Relaxed structures from a DFT study of HF adsorbed on α-quartz SiO2(0001) with 9.7 geminal silanols per nm²

They can include metastable forms and reference structures, such as a clean host or a free molecule. Learned potentials proposed many of the starting structures, and made any amorphous part.

A slab (FH29O84Si35), relaxed in r2SCAN+rVV10 with the first 56 atoms held:
149
Lattice="12.8783 0 0 -6.4392 11.153 0 0 0 26" pbc="T T F"
O 4.898 0.035 5
H 0.004 0.703 5.009
O 0.299 1.628 5
H 8.283 2.296 5.009
O 8.578 3.221 5
H 3.683 3.89 5.009
O 3.978 4.815 5
H -0.916 5.483 5.009
O -0.621 6.408 5
H 7.363 7.076 5.009
O 7.658 8.001 5
H 2.764 8.669 5.009
O 3.058 9.595 5
H -1.836 10.263 5.009
H 6.634 0.006 5.192
H 2.035 1.599 5.192
H 10.314 3.192 5.192
H 5.714 4.786 5.192
H 1.115 6.379 5.192
H -3.485 7.972 5.192
H 4.794 9.565 5.192
O 7.541 0.274 5.441
O 2.942 1.867 5.441
O -1.658 3.46 5.441
O 6.621 5.053 5.441
O 2.022 6.647 5.441
O -2.578 8.24 5.441
O 5.701 9.833 5.441
Si 4.106 0.968 6.098
Si -0.493 2.562 6.098
Si 7.786 4.155 6.098
Si 3.187 5.748 6.098
Si -1.413 7.341 6.098
Si 6.866 8.935 6.098
Si 2.267 10.528 6.098
O 9.677 0.513 6.697
O 5.077 2.107 6.697
O 0.478 3.7 6.697
O 8.757 5.293 6.697
O 4.157 6.887 6.697
O -0.442 8.48 6.697
O -5.042 10.073 6.697
O -0.869 1.538 7.291
O 7.41 3.131 7.291
O 2.81 4.724 7.291
O -1.789 6.317 7.291
O 6.49 7.911 7.291
O 1.891 9.504 7.291
O -2.709 11.097 7.291
Si 10.744 0.739 7.89
Si 6.144 2.333 7.89
Si 1.545 3.926 7.89
Si -3.054 5.519 7.89
Si 5.224 7.113 7.89
Si 0.625 8.706 7.89
Si -3.974 10.299 7.89
O 6.586 0.909 8.5
O 2.02 2.506 8.483
O 10.303 4.101 8.489
O 5.707 5.697 8.484
O 1.096 7.28 8.467
O -3.5 8.88 8.488
O 4.776 10.468 8.476
O 10.079 1.575 9.101
O 5.466 3.172 9.093
O 0.871 4.76 9.099
O 9.147 6.35 9.095
O 4.54 7.945 9.093
O -0.052 9.537 9.101
O -4.653 11.137 9.093
Si 1.758 1.478 9.7
Si 10.045 3.071 9.707
Si 5.432 4.665 9.696
Si 0.83 6.26 9.689
Si -3.771 7.843 9.697
Si 4.503 9.441 9.691
Si -0.105 11.028 9.717
O 4.895 0.053 10.435
O 0.315 1.695 10.39
O 8.591 3.273 10.382
O 3.978 4.883 10.364
O -0.621 6.469 10.366
O 7.645 8.036 10.356
O 3.054 9.655 10.369
O 7.493 0.128 10.816
O 2.909 1.713 10.809
O -1.687 3.311 10.824
O 6.574 4.889 10.818
O 1.98 6.521 10.794
O -2.633 8.075 10.822
O 5.651 9.679 10.805
Si 4.171 1.015 11.522
Si -0.389 2.635 11.503
Si 7.87 4.208 11.487
Si 3.277 5.841 11.46
Si -1.328 7.4 11.484
Si 6.947 8.988 11.459
Si 2.353 10.601 11.479
O -4.84 10.076 11.94
O 9.865 0.54 11.982
O 5.247 2.099 12.03
O 0.679 3.724 12.023
O 8.934 5.308 11.996
O 4.356 6.929 11.961
O -0.258 8.493 11.992
O 3.66 0.228 12.846
O -0.849 1.792 12.803
O 7.42 3.375 12.796
O 2.818 5.029 12.777
O -1.766 6.548 12.786
O 6.508 8.183 12.79
O 1.904 9.773 12.792
Si 10.782 0.882 13.276
Si 6.168 2.486 13.307
Si 1.58 4.138 13.31
Si -3.015 5.647 13.279
Si 5.259 7.268 13.267
Si 0.655 8.868 13.281
Si -3.944 10.343 13.263
O -3.094 9.106 13.865
O 6.907 1.248 14.041
O -2.269 4.393 13.977
O 6.002 6.018 13.97
O 1.401 7.628 14.002
O 5.091 10.763 13.951
O 2.341 2.93 14.067
H -3.506 8.263 14.148
H 6.502 0.375 14.216
H 10.2 3.532 14.193
H 5.595 5.149 14.169
H 0.985 6.766 14.204
H 4.669 9.902 14.154
H -5.95 10.858 14.179
H 8.907 1.564 14.305
O 9.862 1.754 14.307
H 4.29 3.241 14.279
O 5.25 3.412 14.294
H -0.319 4.823 14.28
O 0.633 5.029 14.301
H 8 6.37 14.295
O 8.958 6.542 14.306
H 3.377 7.964 14.275
O 4.331 8.16 14.277
H -1.228 9.558 14.255
O -0.276 9.769 14.278
O -4.992 10.918 14.389
H 1.975 2.508 14.874
H 1.561 0.743 15.532
F 1.598 1.514 16.121

A slab (FH29O84Si35), relaxed in r2SCAN+rVV10 with the first 56 atoms held:
149
Lattice="12.8783 0 0 -6.4392 11.153 0 0 0 26" pbc="T T F"
O 4.898 0.035 5
H 0.004 0.703 5.009
O 0.299 1.628 5
H 8.283 2.296 5.009
O 8.578 3.221 5
H 3.683 3.89 5.009
O 3.978 4.815 5
H -0.916 5.483 5.009
O -0.621 6.408 5
H 7.363 7.076 5.009
O 7.658 8.001 5
H 2.764 8.669 5.009
O 3.058 9.595 5
H -1.836 10.263 5.009
H 6.634 0.006 5.192
H 2.035 1.599 5.192
H 10.314 3.192 5.192
H 5.714 4.786 5.192
H 1.115 6.379 5.192
H -3.485 7.972 5.192
H 4.794 9.565 5.192
O 7.541 0.274 5.441
O 2.942 1.867 5.441
O -1.658 3.46 5.441
O 6.621 5.053 5.441
O 2.022 6.647 5.441
O -2.578 8.24 5.441
O 5.701 9.833 5.441
Si 4.106 0.968 6.098
Si -0.493 2.562 6.098
Si 7.786 4.155 6.098
Si 3.187 5.748 6.098
Si -1.413 7.341 6.098
Si 6.866 8.935 6.098
Si 2.267 10.528 6.098
O 9.677 0.513 6.697
O 5.077 2.107 6.697
O 0.478 3.7 6.697
O 8.757 5.293 6.697
O 4.157 6.887 6.697
O -0.442 8.48 6.697
O -5.042 10.073 6.697
O -0.869 1.538 7.291
O 7.41 3.131 7.291
O 2.81 4.724 7.291
O -1.789 6.317 7.291
O 6.49 7.911 7.291
O 1.891 9.504 7.291
O -2.709 11.097 7.291
Si 10.744 0.739 7.89
Si 6.144 2.333 7.89
Si 1.545 3.926 7.89
Si -3.054 5.519 7.89
Si 5.224 7.113 7.89
Si 0.625 8.706 7.89
Si -3.974 10.299 7.89
O 6.62 0.914 8.483
O 2.023 2.508 8.489
O 10.307 4.103 8.484
O 5.695 5.687 8.467
O 1.099 7.288 8.489
O -3.504 8.875 8.476
O 4.748 10.469 8.5
O 10.066 1.578 9.093
O 5.471 3.167 9.1
O 0.867 4.757 9.095
O 9.14 6.352 9.093
O 4.548 7.944 9.101
O -0.053 9.544 9.094
O -4.639 11.136 9.101
Si 1.767 1.478 9.707
Si 10.033 3.071 9.696
Si 5.43 4.667 9.689
Si 0.829 6.25 9.697
Si -3.775 7.847 9.691
Si 4.496 9.435 9.717
Si -0.081 11.038 9.701
O 4.915 0.103 10.391
O 0.314 1.679 10.383
O 8.579 3.289 10.366
O 3.98 4.876 10.368
O -0.632 6.444 10.359
O 7.655 8.061 10.371
O 3.056 9.614 10.434
O 7.51 0.12 10.809
O 2.914 1.719 10.824
O -1.703 3.296 10.817
O 6.581 4.928 10.793
O 1.968 6.482 10.822
O -2.627 8.086 10.804
O 5.655 9.687 10.817
Si 4.211 1.042 11.504
Si -0.407 2.615 11.488
Si 7.877 4.249 11.461
Si 3.272 5.807 11.485
Si -1.332 7.396 11.461
Si 6.953 9.006 11.48
Si 2.333 10.576 11.522
O -0.242 8.486 11.943
O 9.848 0.507 12.029
O 5.28 2.13 12.026
O 0.656 3.715 11.996
O 8.957 5.337 11.962
O 4.342 6.901 11.993
O -4.852 10.098 11.983
O 3.751 0.199 12.803
O -0.858 1.783 12.797
O 7.417 3.439 12.778
O 2.834 4.957 12.788
O -1.771 6.592 12.792
O 6.504 8.179 12.794
O 1.824 9.788 12.845
Si 10.768 0.894 13.308
Si 6.181 2.544 13.312
Si 1.585 4.055 13.28
Si -3.019 5.677 13.269
Si 5.254 7.275 13.282
Si 0.657 8.752 13.264
Si -3.936 10.443 13.277
O 1.506 7.514 13.866
O 2.331 2.802 13.98
O -2.277 4.426 13.972
O 5.999 6.035 14.005
O -3.188 9.173 13.956
O 5.066 10.81 14.044
O 6.948 1.337 14.065
H 1.093 6.671 14.148
H 1.922 1.94 14.194
H 10.195 3.557 14.17
H 5.583 5.173 14.208
H -3.609 8.311 14.157
H -1.345 9.275 14.188
H 4.661 9.937 14.218
O 1.583 0.164 14.307
H 8.888 1.651 14.276
O 9.849 1.822 14.292
H 4.282 3.225 14.283
O 5.234 3.43 14.306
H -0.28 4.778 14.295
O 0.678 4.951 14.307
H 7.976 6.372 14.277
O 8.93 6.568 14.278
H 3.371 7.966 14.256
O 4.323 8.176 14.279
H -5.811 11.126 14.306
O -0.386 9.332 14.392
H 6.594 0.913 14.877
H -0.241 10.301 15.54
F -0.181 11.067 16.134

A slab (FH29O84Si35), relaxed in r2SCAN+rVV10 with the first 56 atoms held:
149
Lattice="12.8783 0 0 -6.4392 11.153 0 0 0 26" pbc="T T F"
O 4.898 0.035 5
H 0.004 0.703 5.009
O 0.299 1.628 5
H 8.283 2.296 5.009
O 8.578 3.221 5
H 3.683 3.89 5.009
O 3.978 4.815 5
H -0.916 5.483 5.009
O -0.621 6.408 5
H 7.363 7.076 5.009
O 7.658 8.001 5
H 2.764 8.669 5.009
O 3.058 9.595 5
H -1.836 10.263 5.009
H 6.634 0.006 5.192
H 2.035 1.599 5.192
H 10.314 3.192 5.192
H 5.714 4.786 5.192
H 1.115 6.379 5.192
H -3.485 7.972 5.192
H 4.794 9.565 5.192
O 7.541 0.274 5.441
O 2.942 1.867 5.441
O -1.658 3.46 5.441
O 6.621 5.053 5.441
O 2.022 6.647 5.441
O -2.578 8.24 5.441
O 5.701 9.833 5.441
Si 4.106 0.968 6.098
Si -0.493 2.562 6.098
Si 7.786 4.155 6.098
Si 3.187 5.748 6.098
Si -1.413 7.341 6.098
Si 6.866 8.935 6.098
Si 2.267 10.528 6.098
O 9.677 0.513 6.697
O 5.077 2.107 6.697
O 0.478 3.7 6.697
O 8.757 5.293 6.697
O 4.157 6.887 6.697
O -0.442 8.48 6.697
O -5.042 10.073 6.697
O -0.869 1.538 7.291
O 7.41 3.131 7.291
O 2.81 4.724 7.291
O -1.789 6.317 7.291
O 6.49 7.911 7.291
O 1.891 9.504 7.291
O -2.709 11.097 7.291
Si 10.744 0.739 7.89
Si 6.144 2.333 7.89
Si 1.545 3.926 7.89
Si -3.054 5.519 7.89
Si 5.224 7.113 7.89
Si 0.625 8.706 7.89
Si -3.974 10.299 7.89
O 6.631 0.915 8.477
O 2.029 2.511 8.49
O 10.295 4.097 8.483
O 5.691 5.692 8.488
O 1.097 7.288 8.488
O -3.503 8.879 8.486
O 4.783 10.475 8.489
O 10.048 1.567 9.087
O 5.463 3.163 9.098
O 0.858 4.762 9.089
O 9.147 6.355 9.096
O 4.544 7.947 9.093
O -0.049 9.548 9.096
O -4.646 11.138 9.099
Si 1.754 1.48 9.704
Si 9.998 3.061 9.686
Si 5.412 4.658 9.699
Si 0.82 6.254 9.699
Si -3.772 7.849 9.701
Si 4.501 9.44 9.697
Si -0.078 11.045 9.697
O 8.537 3.275 10.338
O 4.914 0.127 10.372
O 0.294 1.701 10.363
O 3.955 4.859 10.366
O -0.634 6.469 10.368
O 7.654 8.06 10.377
O 3.047 9.646 10.364
O 7.505 0.13 10.816
O 2.887 1.709 10.837
O -1.758 3.278 10.826
O 6.544 4.895 10.829
O 1.959 6.485 10.823
O -2.633 8.091 10.823
O 5.636 9.666 10.827
Si 4.193 1.035 11.5
Si -0.433 2.633 11.467
Si 7.85 4.205 11.47
Si 3.25 5.787 11.489
Si -1.337 7.4 11.488
Si 6.929 8.979 11.491
Si 2.356 10.588 11.484
O 0.588 3.782 11.947
O 9.888 0.508 11.99
O 8.928 5.296 11.966
O 4.323 6.874 12.002
O -0.267 8.488 12.005
O -4.902 10.088 12.02
O 5.234 2.127 12.062
O 3.747 0.14 12.769
O -0.831 1.784 12.789
O 7.431 3.364 12.782
O 2.791 4.947 12.791
O -1.795 6.555 12.788
O 6.489 8.131 12.793
O 1.903 9.755 12.79
Si 10.805 0.868 13.28
Si 6.213 2.447 13.32
Si 1.496 4.098 13.254
Si -3.042 5.642 13.264
Si 5.238 7.232 13.29
Si 0.663 8.843 13.287
Si -3.915 10.375 13.267
O -3.181 9.108 13.941
O 6.971 1.17 13.959
H 1.632 1.946 14.028
O 2.102 2.79 13.972
O -2.298 4.394 13.973
O 5.984 5.988 14.004
O 1.417 7.597 13.987
O 5.114 10.772 13.993
H -3.599 8.245 14.146
H 6.545 0.321 14.193
H 10.179 3.523 14.168
H 5.583 5.126 14.233
H 1 6.728 14.174
H 4.691 9.911 14.182
H 8.926 1.547 14.289
O 9.878 1.756 14.293
H -0.347 4.841 14.277
O 0.605 5.041 14.254
H 7.955 6.335 14.274
O 8.91 6.53 14.279
H 3.368 7.955 14.288
O 4.325 8.142 14.297
H -1.198 9.543 14.321
O -0.245 9.734 14.314
O 1.664 0.102 14.37
O 5.396 3.347 14.41
H -5.725 11.046 14.433
H 4.633 2.92 14.827
H 3.003 0.916 15.407
F 3.869 1.171 15.66
